Relaxed structures from a DFT study of P at the (10-12)[1-210] symmetric tilt grain boundary in hcp Ru

They can include metastable forms and reference structures, such as a clean host or a free molecule. Learned potentials proposed many of the starting structures, and made any amorphous part.

A slab (1 P and 128 Ru atoms), relaxed in r2SCAN with the first 24 atoms held:
129
Lattice="5.4082 6.3328 0 -5.4082 6.3328 0 0 0 37.48" pbc="T T F"
Ru -1.355 2.979 18.369
Ru 1.349 2.979 18.369
Ru -1.355 9.312 18.369
Ru 1.349 9.312 18.369
Ru -4.059 5.704 19.002
Ru -1.355 5.704 19.002
Ru 1.349 5.704 19.002
Ru 4.053 5.704 19.002
Ru -0.003 1.263 20.306
Ru -2.707 3.853 20.322
Ru -0.003 3.853 20.322
Ru 2.701 3.853 20.322
Ru -2.707 7.596 20.306
Ru -0.003 7.596 20.306
Ru 2.701 7.596 20.306
Ru -0.003 10.186 20.322
Ru -4.059 5.711 21.623
Ru -1.355 5.711 21.623
Ru 1.349 5.712 21.623
Ru 4.053 5.711 21.623
Ru -1.355 2.977 22.276
Ru 1.349 2.977 22.276
Ru -1.355 9.31 22.276
Ru 1.349 9.31 22.276
P 1.353 4.158 6.291
Ru -4.056 6.711 6.464
Ru 1.355 6.73 6.464
Ru -1.374 6.801 6.489
Ru 4.083 6.8 6.489
Ru 0.006 2.436 7.378
Ru -2.706 8.768 7.378
Ru 0.021 8.76 7.429
Ru 2.687 8.761 7.43
Ru -2.703 5.085 7.92
Ru 0 11.418 7.919
Ru -0.05 5.071 7.96
Ru 2.755 5.072 7.961
Ru -4.056 7.074 8.929
Ru 1.352 7.088 8.947
Ru -1.36 7.079 8.97
Ru 4.065 7.078 8.971
Ru -1.345 3.326 9.505
Ru 1.353 3.333 9.52
Ru -1.358 9.658 9.505
Ru 1.353 9.657 9.509
Ru -2.708 5.326 10.546
Ru 0.003 11.658 10.546
Ru -0.004 5.327 10.561
Ru 2.708 5.327 10.561
Ru 0.001 1.586 11.067
Ru -2.705 7.92 11.067
Ru 0.005 7.924 11.075
Ru 2.699 7.924 11.075
Ru -1.354 3.607 12.137
Ru 1.351 3.613 12.136
Ru -1.352 9.94 12.137
Ru 1.351 9.944 12.141
Ru -4.057 6.193 12.647
Ru -1.354 6.193 12.649
Ru 4.057 6.193 12.649
Ru 1.351 6.199 12.658
Ru -0.001 1.871 13.698
Ru -2.705 8.204 13.698
Ru -0.003 8.203 13.701
Ru 2.705 8.203 13.701
Ru -2.704 4.465 14.234
Ru -0.001 4.465 14.234
Ru 2.702 4.465 14.235
Ru -0.003 10.798 14.235
Ru -4.058 6.482 15.288
Ru -1.354 6.481 15.287
Ru 1.35 6.478 15.287
Ru 4.054 6.482 15.287
Ru -1.353 2.738 15.787
Ru 1.35 2.737 15.786
Ru -1.355 9.071 15.787
Ru 1.35 9.071 15.788
Ru -2.706 4.728 16.862
Ru -0.002 4.729 16.862
Ru 2.703 4.729 16.862
Ru -0.002 11.061 16.862
Ru -0.002 0.979 17.398
Ru -2.707 7.312 17.398
Ru -0.003 7.313 17.398
Ru 2.702 7.313 17.398
Ru -0.003 0.98 23.232
Ru -2.707 7.313 23.232
Ru -0.003 7.313 23.232
Ru 2.701 7.313 23.232
Ru -2.706 4.73 23.766
Ru -0.002 4.73 23.766
Ru 2.702 4.73 23.767
Ru -0.002 11.063 23.766
Ru -1.354 2.742 24.86
Ru 1.35 2.742 24.86
Ru -1.354 9.075 24.86
Ru 1.35 9.075 24.86
Ru -4.058 6.49 25.33
Ru -1.354 6.49 25.33
Ru 1.35 6.49 25.33
Ru 4.054 6.49 25.33
Ru -2.706 4.472 26.396
Ru -0.002 4.472 26.396
Ru 2.702 4.472 26.396
Ru -0.002 10.805 26.396
Ru -0.002 1.861 26.942
Ru -2.706 8.193 26.942
Ru -0.002 8.193 26.942
Ru 2.702 8.193 26.942
Ru -4.057 6.204 27.969
Ru -1.353 6.204 27.968
Ru 1.351 6.204 27.968
Ru 4.055 6.204 27.968
Ru -1.354 3.608 28.525
Ru 1.35 3.608 28.525
Ru -1.354 9.94 28.525
Ru 1.35 9.94 28.525
Ru -0.002 1.621 29.576
Ru -2.706 7.954 29.576
Ru -0.002 7.954 29.576
Ru 2.702 7.954 29.576
Ru -2.705 5.312 30.031
Ru -0.001 5.312 30.031
Ru 2.704 5.312 30.031
Ru -0.001 11.645 30.031
Ru -1.354 3.325 30.985
Ru 1.35 3.325 30.985
Ru -1.354 9.657 30.985
Ru 1.35 9.658 30.985

A slab (1 P and 127 Ru atoms), relaxed in r2SCAN with the first 24 atoms held:
128
Lattice="5.4082 6.3328 0 -5.4082 6.3328 0 0 0 37.48" pbc="T T F"
Ru -1.355 2.979 18.369
Ru 1.349 2.979 18.369
Ru -1.355 9.312 18.369
Ru 1.349 9.312 18.369
Ru -4.059 5.704 19.002
Ru -1.355 5.704 19.002
Ru 1.349 5.704 19.002
Ru 4.053 5.704 19.002
Ru -0.003 1.263 20.306
Ru -2.707 3.853 20.322
Ru -0.003 3.853 20.322
Ru 2.701 3.853 20.322
Ru -2.707 7.596 20.306
Ru -0.003 7.596 20.306
Ru 2.701 7.596 20.306
Ru -0.003 10.186 20.322
Ru -4.059 5.711 21.623
Ru -1.355 5.711 21.623
Ru 1.349 5.712 21.623
Ru 4.053 5.711 21.623
Ru -1.355 2.977 22.276
Ru 1.349 2.977 22.276
Ru -1.355 9.31 22.276
Ru 1.349 9.31 22.276
Ru -4.055 6.778 6.492
Ru -1.351 6.778 6.492
Ru 1.353 6.778 6.492
Ru 4.057 6.779 6.492
Ru 0.003 2.432 7.447
Ru -2.701 8.765 7.447
Ru 0.003 8.765 7.447
Ru 2.707 8.765 7.447
Ru -2.702 5.079 7.916
Ru 0.002 5.079 7.916
Ru 2.706 5.079 7.916
Ru 0.002 11.412 7.916
Ru -4.055 7.065 8.952
Ru -1.351 7.065 8.952
Ru 1.353 7.065 8.952
Ru 4.058 7.065 8.952
Ru -1.35 3.329 9.516
Ru 1.354 3.329 9.516
Ru -1.35 9.662 9.516
Ru 1.354 9.662 9.516
Ru -2.703 5.324 10.547
Ru 0.001 5.324 10.547
Ru 2.705 5.324 10.547
Ru 0.001 11.656 10.547
Ru 0.001 1.593 11.076
Ru -2.703 7.925 11.076
Ru 0.001 7.925 11.076
Ru 2.705 7.925 11.076
Ru -1.352 3.61 12.141
Ru 1.353 3.61 12.141
Ru -1.351 9.943 12.141
Ru 1.353 9.943 12.141
Ru -4.056 6.192 12.646
Ru -1.352 6.192 12.646
Ru 1.352 6.192 12.646
Ru 4.057 6.192 12.646
Ru 0 1.869 13.701
Ru -2.704 8.202 13.701
Ru 0 8.202 13.701
Ru 2.704 8.202 13.701
Ru -2.705 4.464 14.235
Ru 0 4.464 14.236
Ru 2.704 4.464 14.235
Ru 0 10.797 14.235
Ru -4.058 6.48 15.286
Ru -1.353 6.481 15.286
Ru 1.35 6.48 15.286
Ru 4.055 6.481 15.286
Ru -1.353 2.737 15.787
Ru 1.351 2.737 15.787
Ru -1.353 9.07 15.787
Ru 1.351 9.07 15.787
Ru -2.705 4.728 16.863
Ru -0.001 4.728 16.863
Ru 2.703 4.729 16.863
Ru -0.001 11.062 16.863
Ru -0.002 0.98 17.398
Ru -2.707 7.312 17.398
Ru -0.002 7.312 17.398
Ru 2.702 7.313 17.398
Ru -0.003 0.982 23.228
Ru -2.706 7.314 23.237
Ru -0.003 7.315 23.237
Ru 2.701 7.315 23.229
Ru -2.705 4.736 23.764
Ru -0.003 4.736 23.764
Ru 2.701 4.733 23.759
Ru -0.001 11.066 23.76
Ru -1.355 2.741 24.864
Ru 1.349 2.744 24.86
Ru -1.355 9.074 24.861
Ru 1.351 9.076 24.86
Ru -4.057 6.487 25.337
Ru -1.354 6.485 25.337
Ru 1.347 6.487 25.337
Ru 4.054 6.496 25.339
Ru -2.712 4.466 26.394
Ru 0.003 4.465 26.394
Ru 2.692 4.479 26.373
Ru 0.008 10.812 26.373
Ru -0.001 1.859 26.945
Ru 2.702 8.192 26.944
Ru -2.705 8.199 26.954
Ru -0.003 8.199 26.953
Ru -4.046 6.211 27.981
Ru -1.354 6.21 27.978
Ru 1.338 6.211 27.981
Ru 4.055 6.201 27.978
Ru -1.355 3.596 28.52
Ru 1.352 3.618 28.519
Ru 1.348 9.95 28.519
Ru -1.354 9.971 28.459
Ru 0.01 1.627 29.593
Ru -2.71 7.918 29.556
Ru 0.003 7.917 29.555
Ru 2.69 7.959 29.594
Ru -2.707 5.284 30.039
Ru 0.003 5.284 30.039
Ru 2.671 5.35 30.014
Ru 0.032 11.683 30.015
P -1.35 9.671 30.81
Ru -1.352 3.319 30.977
Ru 1.364 3.32 31.007
Ru 1.34 9.654 31.007

A slab (1 P and 128 Ru atoms), relaxed in r2SCAN with the first 24 atoms held:
129
Lattice="5.4082 6.3328 0 -5.4082 6.3328 0 0 0 37.48" pbc="T T F"
Ru -1.355 2.979 18.369
Ru 1.349 2.979 18.369
Ru -1.355 9.312 18.369
Ru 1.349 9.312 18.369
Ru -4.059 5.704 19.002
Ru -1.355 5.704 19.002
Ru 1.349 5.704 19.002
Ru 4.053 5.704 19.002
Ru -0.003 1.263 20.306
Ru -2.707 3.853 20.322
Ru -0.003 3.853 20.322
Ru 2.701 3.853 20.322
Ru -2.707 7.596 20.306
Ru -0.003 7.596 20.306
Ru 2.701 7.596 20.306
Ru -0.003 10.186 20.322
Ru -4.059 5.711 21.623
Ru -1.355 5.711 21.623
Ru 1.349 5.712 21.623
Ru 4.053 5.711 21.623
Ru -1.355 2.977 22.276
Ru 1.349 2.977 22.276
Ru -1.355 9.31 22.276
Ru 1.349 9.31 22.276
P 2.711 5.03 5.601
Ru 1.351 6.741 6.463
Ru 4.063 6.742 6.464
Ru -4.072 6.77 6.487
Ru -1.331 6.773 6.488
Ru 0.014 2.463 7.444
Ru -2.702 8.77 7.41
Ru -0.008 8.795 7.443
Ru 2.707 8.775 7.42
Ru -2.702 5.088 7.909
Ru -0.034 5.069 7.937
Ru 2.706 5.063 7.906
Ru 0.039 11.401 7.934
Ru -4.055 7.085 8.943
Ru -1.351 7.085 8.944
Ru 1.343 7.07 8.951
Ru 4.068 7.07 8.952
Ru -1.352 3.32 9.501
Ru 1.362 3.333 9.511
Ru -1.358 9.665 9.51
Ru 1.356 9.652 9.501
Ru -2.703 5.324 10.542
Ru 0.002 5.322 10.543
Ru 0.001 11.654 10.542
Ru 2.705 5.335 10.587
Ru 0.001 1.596 11.078
Ru -2.703 7.926 11.071
Ru 0 7.929 11.078
Ru 2.705 7.911 11.065
Ru -1.355 3.608 12.134
Ru 1.351 3.611 12.138
Ru -1.35 9.944 12.138
Ru 1.355 9.941 12.134
Ru -4.056 6.191 12.644
Ru -1.352 6.191 12.644
Ru 1.348 6.197 12.651
Ru 4.06 6.196 12.651
Ru -0.001 1.87 13.7
Ru -2.705 8.201 13.698
Ru 0 8.203 13.701
Ru 2.704 8.207 13.7
Ru -2.705 4.464 14.231
Ru -0.001 4.466 14.236
Ru 2.703 4.463 14.236
Ru -0.001 10.799 14.236
Ru -4.058 6.481 15.285
Ru -1.354 6.481 15.285
Ru 1.351 6.48 15.286
Ru 4.054 6.48 15.285
Ru -1.354 2.738 15.787
Ru 1.351 2.738 15.785
Ru -1.354 9.07 15.786
Ru 1.35 9.071 15.787
Ru -2.705 4.731 16.866
Ru -0.001 4.729 16.862
Ru 2.703 4.729 16.863
Ru -0.001 11.062 16.862
Ru -0.003 0.981 17.398
Ru -2.706 7.312 17.396
Ru -0.002 7.314 17.397
Ru 2.702 7.314 17.398
Ru -0.003 0.98 23.232
Ru -2.707 7.313 23.232
Ru -0.003 7.313 23.232
Ru 2.701 7.313 23.232
Ru -2.706 4.73 23.767
Ru -0.002 4.73 23.767
Ru 2.702 4.73 23.767
Ru -0.002 11.063 23.767
Ru -1.354 2.742 24.86
Ru 1.35 2.742 24.86
Ru -1.354 9.075 24.86
Ru 1.35 9.075 24.86
Ru -4.058 6.49 25.331
Ru -1.354 6.49 25.331
Ru 1.35 6.49 25.331
Ru 4.054 6.49 25.331
Ru -2.706 4.472 26.397
Ru -0.002 4.472 26.397
Ru 2.702 4.472 26.397
Ru -0.002 10.804 26.397
Ru -0.002 1.861 26.943
Ru -2.706 8.193 26.943
Ru -0.002 8.193 26.943
Ru 2.703 8.193 26.943
Ru -4.057 6.204 27.969
Ru -1.353 6.204 27.969
Ru 1.351 6.204 27.969
Ru 4.055 6.204 27.969
Ru -1.354 3.608 28.526
Ru 1.35 3.608 28.526
Ru -1.354 9.94 28.526
Ru 1.35 9.94 28.526
Ru -0.002 1.621 29.577
Ru -2.706 7.954 29.577
Ru -0.002 7.954 29.577
Ru 2.702 7.954 29.577
Ru -2.705 5.313 30.032
Ru -0.001 5.312 30.032
Ru 2.704 5.312 30.032
Ru 0 11.645 30.032
Ru -1.354 3.325 30.986
Ru 1.35 3.325 30.986
Ru -1.354 9.657 30.986
Ru 1.35 9.657 30.986

A slab (1 P and 127 Ru atoms), relaxed in r2SCAN with the first 24 atoms held:
128
Lattice="5.4082 6.3328 0 -5.4082 6.3328 0 0 0 37.48" pbc="T T F"
Ru -1.355 2.979 18.369
Ru 1.349 2.979 18.369
Ru -1.355 9.312 18.369
Ru 1.349 9.312 18.369
Ru -4.059 5.704 19.002
Ru -1.355 5.704 19.002
Ru 1.349 5.704 19.002
Ru 4.053 5.704 19.002
Ru -0.003 1.263 20.306
Ru -2.707 3.853 20.322
Ru -0.003 3.853 20.322
Ru 2.701 3.853 20.322
Ru -2.707 7.596 20.306
Ru -0.003 7.596 20.306
Ru 2.701 7.596 20.306
Ru -0.003 10.186 20.322
Ru -4.059 5.711 21.623
Ru -1.355 5.711 21.623
Ru 1.349 5.712 21.623
Ru 4.053 5.711 21.623
Ru -1.355 2.977 22.276
Ru 1.349 2.977 22.276
Ru -1.355 9.31 22.276
Ru 1.349 9.31 22.276
Ru 1.343 6.815 6.479
Ru 4.077 6.814 6.478
Ru -4.052 6.867 6.519
Ru -1.345 6.866 6.519
Ru -0.064 2.499 7.441
Ru 0.073 8.831 7.442
Ru 2.708 8.764 7.457
P -2.7 8.597 7.602
Ru -2.7 5.076 7.93
Ru -0.031 5.109 7.889
Ru 2.708 5.098 7.917
Ru 0.04 11.442 7.888
Ru 1.346 7.071 8.943
Ru 4.069 7.07 8.943
Ru -4.063 7.043 9.008
Ru -1.339 7.043 9.007
Ru -1.362 3.341 9.531
Ru 1.38 3.326 9.48
Ru -1.372 9.659 9.482
Ru 1.37 9.673 9.53
Ru 0.006 5.329 10.543
Ru 2.707 5.319 10.525
Ru 0.001 11.662 10.543
Ru -2.701 5.335 10.553
Ru -0.002 1.592 11.08
Ru -2.701 7.934 11.09
Ru 0.007 7.925 11.08
Ru 2.707 7.93 11.079
Ru -1.348 3.612 12.149
Ru 1.351 3.615 12.128
Ru -1.347 9.948 12.128
Ru 1.351 9.944 12.148
Ru 1.354 6.196 12.641
Ru 4.058 6.196 12.641
Ru -4.057 6.195 12.653
Ru -1.347 6.196 12.652
Ru 0 1.875 13.703
Ru -2.704 8.2 13.698
Ru 0.002 8.208 13.703
Ru 2.705 8.203 13.698
Ru -2.704 4.467 14.239
Ru 0.004 4.467 14.238
Ru 2.705 4.46 14.224
Ru -0.003 10.8 14.238
Ru -4.056 6.482 15.286
Ru -1.353 6.481 15.285
Ru 1.353 6.482 15.286
Ru 4.054 6.482 15.285
Ru -1.353 2.738 15.787
Ru 1.352 2.739 15.786
Ru -1.353 9.072 15.787
Ru 1.351 9.071 15.788
Ru -2.705 4.727 16.864
Ru 0 4.73 16.864
Ru 2.703 4.729 16.861
Ru -0.001 11.063 16.864
Ru -0.002 0.98 17.396
Ru -2.706 7.313 17.398
Ru -0.002 7.313 17.396
Ru 2.702 7.312 17.396
Ru -0.003 0.98 23.232
Ru -2.707 7.313 23.232
Ru -0.003 7.313 23.232
Ru 2.701 7.313 23.232
Ru -2.706 4.73 23.766
Ru -0.002 4.73 23.766
Ru 2.702 4.73 23.766
Ru -0.002 11.063 23.766
Ru -1.354 2.742 24.86
Ru 1.35 2.743 24.86
Ru -1.354 9.075 24.86
Ru 1.35 9.075 24.86
Ru -4.058 6.49 25.33
Ru -1.354 6.49 25.33
Ru 1.35 6.49 25.33
Ru 4.054 6.49 25.33
Ru -2.706 4.472 26.396
Ru -0.002 4.472 26.396
Ru 2.702 4.472 26.396
Ru -0.002 10.805 26.396
Ru -0.001 1.861 26.942
Ru -2.705 8.194 26.942
Ru -0.001 8.194 26.942
Ru 2.703 8.194 26.942
Ru -4.057 6.204 27.968
Ru -1.353 6.204 27.968
Ru 1.351 6.204 27.968
Ru 4.056 6.204 27.968
Ru -1.354 3.608 28.525
Ru 1.35 3.608 28.525
Ru -1.354 9.941 28.525
Ru 1.35 9.941 28.525
Ru -0.001 1.622 29.576
Ru -2.705 7.954 29.576
Ru -0.001 7.955 29.576
Ru 2.703 7.954 29.576
Ru -2.704 5.313 30.031
Ru 0 5.313 30.031
Ru 2.704 5.313 30.031
Ru 0 11.646 30.031
Ru -1.353 3.325 30.985
Ru 1.351 3.325 30.985
Ru -1.353 9.658 30.985
Ru 1.351 9.658 30.985

A slab (1 P and 128 Ru atoms), relaxed in r2SCAN with the first 24 atoms held:
129
Lattice="5.4082 6.3328 0 -5.4082 6.3328 0 0 0 37.48" pbc="T T F"
Ru -1.355 2.979 18.369
Ru 1.349 2.979 18.369
Ru -1.355 9.312 18.369
Ru 1.349 9.312 18.369
Ru -4.059 5.704 19.002
Ru -1.355 5.704 19.002
Ru 1.349 5.704 19.002
Ru 4.053 5.704 19.002
Ru -0.003 1.263 20.306
Ru -2.707 3.853 20.322
Ru -0.003 3.853 20.322
Ru 2.701 3.853 20.322
Ru -2.707 7.596 20.306
Ru -0.003 7.596 20.306
Ru 2.701 7.596 20.306
Ru -0.003 10.186 20.322
Ru -4.059 5.711 21.623
Ru -1.355 5.711 21.623
Ru 1.349 5.712 21.623
Ru 4.053 5.711 21.623
Ru -1.355 2.977 22.276
Ru 1.349 2.977 22.276
Ru -1.355 9.31 22.276
Ru 1.349 9.31 22.276
Ru -4.057 6.782 6.492
Ru -1.353 6.782 6.492
Ru 1.351 6.782 6.492
Ru 4.055 6.782 6.492
Ru 0.001 2.436 7.447
Ru -2.703 8.769 7.447
Ru 0.001 8.769 7.447
Ru 2.705 8.769 7.447
Ru -2.704 5.083 7.915
Ru 0 5.083 7.915
Ru 2.704 5.083 7.915
Ru 0 11.416 7.915
Ru -4.057 7.069 8.951
Ru -1.353 7.069 8.951
Ru 1.352 7.069 8.952
Ru 4.056 7.069 8.951
Ru -1.352 3.333 9.516
Ru 1.352 3.333 9.516
Ru -1.352 9.665 9.516
Ru 1.352 9.665 9.516
Ru -2.705 5.327 10.547
Ru 0 5.327 10.547
Ru 2.704 5.327 10.547
Ru 0 11.66 10.547
Ru 0 1.596 11.076
Ru -2.704 7.929 11.076
Ru 0 7.929 11.076
Ru 2.704 7.929 11.076
Ru -1.353 3.613 12.141
Ru 1.351 3.613 12.141
Ru -1.353 9.946 12.141
Ru 1.351 9.946 12.141
Ru -4.057 6.195 12.646
Ru -1.353 6.195 12.646
Ru 1.351 6.195 12.646
Ru 4.055 6.195 12.646
Ru -0.002 1.872 13.7
Ru -2.706 8.204 13.7
Ru -0.001 8.204 13.701
Ru 2.702 8.204 13.7
Ru -2.706 4.467 14.236
Ru -0.002 4.467 14.236
Ru 2.703 4.467 14.236
Ru -0.002 10.799 14.236
Ru -4.058 6.482 15.286
Ru -1.354 6.482 15.286
Ru 1.35 6.482 15.286
Ru 4.054 6.482 15.286
Ru -1.354 2.739 15.787
Ru 1.35 2.739 15.787
Ru -1.354 9.071 15.787
Ru 1.35 9.072 15.787
Ru -2.706 4.73 16.863
Ru -0.002 4.73 16.863
Ru 2.703 4.73 16.863
Ru -0.002 11.063 16.863
Ru -0.003 0.981 17.398
Ru -2.707 7.313 17.398
Ru -0.003 7.313 17.399
Ru 2.701 7.313 17.399
Ru -0.001 0.98 23.234
Ru -2.709 7.313 23.234
Ru -0.003 7.312 23.234
Ru 2.702 7.312 23.234
Ru -2.706 4.731 23.769
Ru -0.003 4.731 23.767
Ru 2.704 4.73 23.767
Ru -0.002 11.064 23.769
Ru 1.35 2.746 24.849
Ru -1.356 2.742 24.858
Ru -1.353 9.074 24.858
Ru 1.35 9.075 24.86
Ru -4.058 6.491 25.338
Ru -1.353 6.487 25.335
Ru 1.35 6.492 25.333
Ru 4.053 6.487 25.335
Ru -2.707 4.464 26.407
Ru 0.003 4.469 26.398
Ru 2.697 4.469 26.398
Ru -0.001 10.797 26.407
Ru -0.005 1.864 26.929
Ru -2.702 8.196 26.929
Ru 0.002 8.194 26.943
Ru 2.699 8.195 26.944
Ru -4.057 6.207 27.967
Ru -1.36 6.2 27.981
Ru 1.351 6.199 27.977
Ru 4.062 6.2 27.981
Ru -1.361 3.622 28.508
Ru 1.35 3.63 28.531
Ru 1.35 9.948 28.55
Ru -1.346 9.954 28.508
Ru -0.052 1.611 29.532
Ru -2.655 7.945 29.53
Ru -0.002 7.959 29.572
Ru 2.703 7.96 29.571
Ru -2.706 5.312 30.102
Ru 0.019 5.306 30.051
Ru 2.686 5.307 30.051
Ru 0.002 11.646 30.102
Ru -1.374 3.345 30.99
Ru 1.353 3.278 31.015
Ru 1.351 9.589 31.015
Ru -1.328 9.678 30.99
P -4.057 7.03 31.198
